Relaxed structures: R-3m Bi2Te3(0001) on I4/mmm Bi2O2Se(103)

6 cells of Bi2Te3(0001) on 3 of Bi2O2Se(103), with [2-1-10] along [3-1-1]; the film is strained by +1.1% and −2.9% in the plane and +1.2% along its normal. The learned potential PET-MAD placed the film on the substrate, for up to three pairs of terminations. DFT then relaxed up to 6 Å on each side of the interface, with the rest of the substrate held and the rest of the film rigid, and the same atoms of each slab alone.

The interface (84 Bi, 48 O, 24 Se and 54 Te atoms), relaxed in r2SCAN+rVV10:
210
Lattice="1.9422 8.4443 0 -11.6535 0 0 0 0 67.2" pbc="T T F"
O -9.74 6.685 7.425
O -5.855 6.685 7.425
O -1.971 6.685 7.425
Bi -9.734 4.446 7.955
Bi -5.85 4.446 7.955
Bi -1.965 4.446 7.955
Se -7.782 1.991 8.219
Se -3.897 1.991 8.219
Se -0.012 1.991 8.219
Bi -7.849 7.522 8.259
Bi -3.964 7.522 8.259
Bi -0.08 7.522 8.259
O -7.789 5.377 8.764
O -3.905 5.377 8.764
O -0.021 5.377 8.764
O -9.721 4.138 10.149
O -5.836 4.138 10.149
O -1.952 4.138 10.149
Bi -9.716 1.848 10.553
Bi -5.831 1.848 10.553
Bi -1.946 1.848 10.553
Se -9.685 7.634 10.783
Se -5.801 7.634 10.783
Se -1.916 7.634 10.783
Bi -7.78 4.982 11.102
Bi -3.896 4.982 11.102
Bi -0.011 4.982 11.102
O -7.777 2.798 11.57
O -3.892 2.798 11.57
O -0.008 2.798 11.57
O -9.711 1.405 12.934
O -5.827 1.405 12.934
O -1.942 1.405 12.934
Bi -7.769 7.597 13.47
Bi -3.884 7.597 13.47
Bi 0 7.597 13.47
Se -9.711 4.957 13.637
Se -5.827 4.957 13.637
Se -1.942 4.957 13.637
Bi -7.769 2.318 13.805
Bi -3.884 2.318 13.805
Bi 0 2.318 13.805
O -7.769 0.065 14.34
O -3.884 0.065 14.34
O 0 0.065 14.34
O -7.769 7.169 15.746
O -3.885 7.169 15.746
O 0 7.169 15.746
Bi -7.769 4.916 16.282
Bi -3.884 4.916 16.282
Bi 0 4.916 16.282
Se -9.711 2.277 16.449
Se -5.827 2.277 16.449
Se -1.942 2.277 16.449
Bi -9.711 8.082 16.616
Bi -5.827 8.082 16.616
Bi -1.942 8.082 16.616
O -9.711 5.829 17.152
O -5.827 5.829 17.152
O -1.942 5.829 17.152
O -7.769 4.489 18.558
O -3.885 4.489 18.558
O 0 4.489 18.558
Bi -7.769 2.236 19.093
Bi -3.884 2.236 19.093
Bi 0 2.236 19.093
Se -7.769 8.041 19.26
Se -3.884 8.041 19.26
Se 0 8.041 19.26
Bi -9.711 5.402 19.428
Bi -5.827 5.402 19.428
Bi -1.942 5.402 19.428
O -9.711 3.149 19.963
O -5.827 3.149 19.963
O -1.942 3.149 19.963
O -7.769 1.809 21.369
O -3.884 1.809 21.369
O 0 1.809 21.369
Bi -9.711 8 21.905
Bi -5.827 8 21.905
Bi -1.942 8 21.905
Se -7.769 5.361 22.072
Se -3.884 5.361 22.072
Se 0 5.361 22.072
Bi -9.711 2.721 22.239
Bi -5.827 2.721 22.239
Bi -1.942 2.721 22.239
O -9.711 0.469 22.775
O -5.827 0.469 22.775
O -1.942 0.469 22.775
O -9.689 7.529 24.146
O -5.817 7.534 24.149
O -1.946 7.531 24.148
Bi -9.664 5.343 24.638
Bi -1.901 5.347 24.632
Bi -5.781 5.36 24.641
Se -3.961 2.675 24.935
Se -0.063 2.666 24.939
Se -7.85 2.667 24.984
Bi -9.689 0.025 25.119
Bi -5.776 0.028 25.121
Bi -1.9 0.025 25.139
O 0.032 6.183 25.55
O -7.742 6.19 25.579
O -3.858 6.197 25.568
O -9.65 4.907 26.947
O -5.774 4.945 26.948
O -1.895 4.936 26.934
Bi -9.469 2.783 27.474
Bi -5.611 2.8 27.47
Bi -1.752 2.787 27.463
Se -9.717 8.296 27.484
Se -1.925 8.297 27.513
Se -5.833 8.254 27.56
Bi 0.069 5.848 27.76
Bi -7.681 5.892 27.784
Bi -3.811 5.91 27.777
O -7.644 3.599 28.322
O -3.812 3.637 28.321
O 0.045 3.618 28.308
Te -6.368 1.062 30.815
Te -2.166 2.439 30.91
Te -9.637 3.945 30.926
Te -5.46 5.301 30.917
Te -1.232 6.685 30.918
Te -8.618 8.127 30.855
Bi -1.361 0.1 32.626
Bi -8.822 1.514 32.588
Bi -4.679 2.864 32.588
Bi -0.46 4.315 32.626
Bi -3.705 7.144 32.636
Bi -7.904 5.773 32.66
Te -3.887 0.525 34.664
Te 0.322 1.905 34.676
Te -7.121 3.341 34.687
Te -2.939 4.758 34.696
Te 1.276 6.138 34.707
Te -6.153 7.589 34.684
Bi -6.369 0.936 36.741
Bi -2.161 2.344 36.741
Bi -9.607 3.751 36.741
Bi -5.398 5.159 36.741
Bi -1.19 6.566 36.741
Bi -8.635 7.973 36.741
Te -8.848 1.379 38.479
Te -4.64 2.787 38.479
Te -0.432 4.194 38.479
Te -7.877 5.602 38.479
Te -3.669 7.009 38.479
Te 0.539 8.416 38.479
Te -3.896 0.526 41.534
Te 0.312 1.934 41.534
Te -7.133 3.341 41.534
Te -2.925 4.749 41.534
Te 1.283 6.156 41.534
Te -6.162 7.564 41.534
Bi -6.376 0.97 43.271
Bi -2.168 2.377 43.271
Bi -9.613 3.784 43.271
Bi -5.405 5.192 43.271
Bi -1.197 6.599 43.271
Bi -8.642 8.007 43.271
Te -1.409 0.015 45.333
Te -8.854 1.423 45.333
Te -4.646 2.83 45.333
Te -0.437 4.237 45.333
Te -7.883 5.645 45.333
Te -3.675 7.052 45.333
Bi -3.888 0.467 47.392
Bi 0.321 1.875 47.392
Bi -7.125 3.282 47.392
Bi -2.917 4.689 47.392
Bi 1.292 6.097 47.392
Bi -6.154 7.504 47.392
Te -6.367 0.91 49.13
Te -2.158 2.318 49.13
Te -9.604 3.725 49.13
Te -5.395 5.132 49.13
Te -1.187 6.54 49.13
Te -8.632 7.947 49.13
Te -1.414 0.057 52.185
Te -8.86 1.465 52.185
Te -4.652 2.872 52.185
Te -0.443 4.279 52.185
Te -7.889 5.687 52.185
Te -3.68 7.094 52.185
Bi -3.895 0.501 53.922
Bi 0.314 1.908 53.922
Bi -7.132 3.315 53.922
Bi -2.923 4.723 53.922
Bi 1.285 6.13 53.922
Bi -6.16 7.538 53.922
Te -6.376 0.92 55.978
Te -2.168 2.327 55.978
Te -9.613 3.735 55.978
Te -5.405 5.142 55.978
Te -1.197 6.55 55.978
Te -8.642 7.957 55.978
Bi -8.859 1.344 58.057
Bi -4.651 2.751 58.057
Bi -0.443 4.159 58.057
Bi -7.888 5.566 58.057
Bi -3.68 6.973 58.057
Bi 0.528 8.381 58.057
Te -3.895 0.367 59.785
Te 0.313 1.774 59.785
Te -7.132 3.182 59.785
Te -2.924 4.589 59.785
Te 1.284 5.996 59.785
Te -6.161 7.404 59.785

The strained slab of R-3m Bi2Te3(0001) alone (36 Bi and 54 Te atoms), relaxed in r2SCAN+rVV10:
90
Lattice="1.9422 8.4443 0 -11.6535 0 0 0 0 43.2" pbc="T T F"
Te -6.38 1.069 7.159
Te -2.173 2.476 7.157
Te -9.619 3.884 7.158
Te -5.409 5.291 7.158
Te -1.201 6.699 7.157
Te -8.648 8.106 7.158
Bi -1.413 0.097 8.884
Bi -8.857 1.503 8.884
Bi -4.649 2.911 8.885
Bi -0.442 4.319 8.884
Bi -7.886 5.726 8.884
Bi -3.677 7.133 8.884
Te -3.893 0.521 10.947
Te 0.315 1.928 10.946
Te -7.13 3.335 10.946
Te -2.922 4.743 10.947
Te 1.286 6.151 10.946
Te -6.159 7.558 10.947
Bi -6.37 0.934 13.009
Bi -2.162 2.342 13.009
Bi -9.607 3.749 13.009
Bi -5.399 5.157 13.009
Bi -1.19 6.564 13.009
Bi -8.636 7.971 13.009
Te -8.849 1.377 14.747
Te -4.64 2.785 14.747
Te -0.432 4.192 14.747
Te -7.878 5.6 14.747
Te -3.669 7.007 14.747
Te 0.539 8.415 14.747
Te -3.897 0.525 17.802
Te 0.312 1.932 17.802
Te -7.133 3.339 17.802
Te -2.925 4.747 17.802
Te 1.283 6.154 17.802
Te -6.162 7.562 17.802
Bi -6.377 0.968 19.539
Bi -2.168 2.375 19.539
Bi -9.614 3.783 19.539
Bi -5.405 5.19 19.539
Bi -1.197 6.597 19.539
Bi -8.643 8.005 19.539
Te -1.409 0.013 21.601
Te -8.854 1.421 21.601
Te -4.646 2.828 21.601
Te -0.438 4.236 21.601
Te -7.883 5.643 21.601
Te -3.675 7.05 21.601
Bi -3.888 0.465 23.66
Bi 0.32 1.873 23.66
Bi -7.125 3.28 23.66
Bi -2.917 4.687 23.66
Bi 1.291 6.095 23.66
Bi -6.154 7.502 23.66
Te -6.367 0.908 25.398
Te -2.159 2.316 25.398
Te -9.604 3.723 25.398
Te -5.396 5.131 25.398
Te -1.188 6.538 25.398
Te -8.633 7.945 25.398
Te -1.415 0.056 28.453
Te -8.86 1.463 28.453
Te -4.652 2.87 28.453
Te -0.444 4.278 28.453
Te -7.889 5.685 28.453
Te -3.681 7.092 28.453
Bi -3.895 0.499 30.19
Bi 0.313 1.906 30.19
Bi -7.132 3.313 30.19
Bi -2.924 4.721 30.19
Bi 1.284 6.128 30.19
Bi -6.161 7.536 30.19
Te -6.376 0.918 32.245
Te -2.168 2.325 32.245
Te -9.614 3.733 32.245
Te -5.405 5.14 32.245
Te -1.197 6.548 32.245
Te -8.642 7.955 32.245
Bi -8.86 1.342 34.325
Bi -4.651 2.749 34.325
Bi -0.443 4.157 34.325
Bi -7.888 5.564 34.325
Bi -3.68 6.972 34.325
Bi 0.528 8.379 34.325
Te -3.895 0.365 36.053
Te 0.313 1.772 36.053
Te -7.132 3.18 36.053
Te -2.924 4.587 36.053
Te 1.284 5.995 36.053
Te -6.161 7.402 36.053
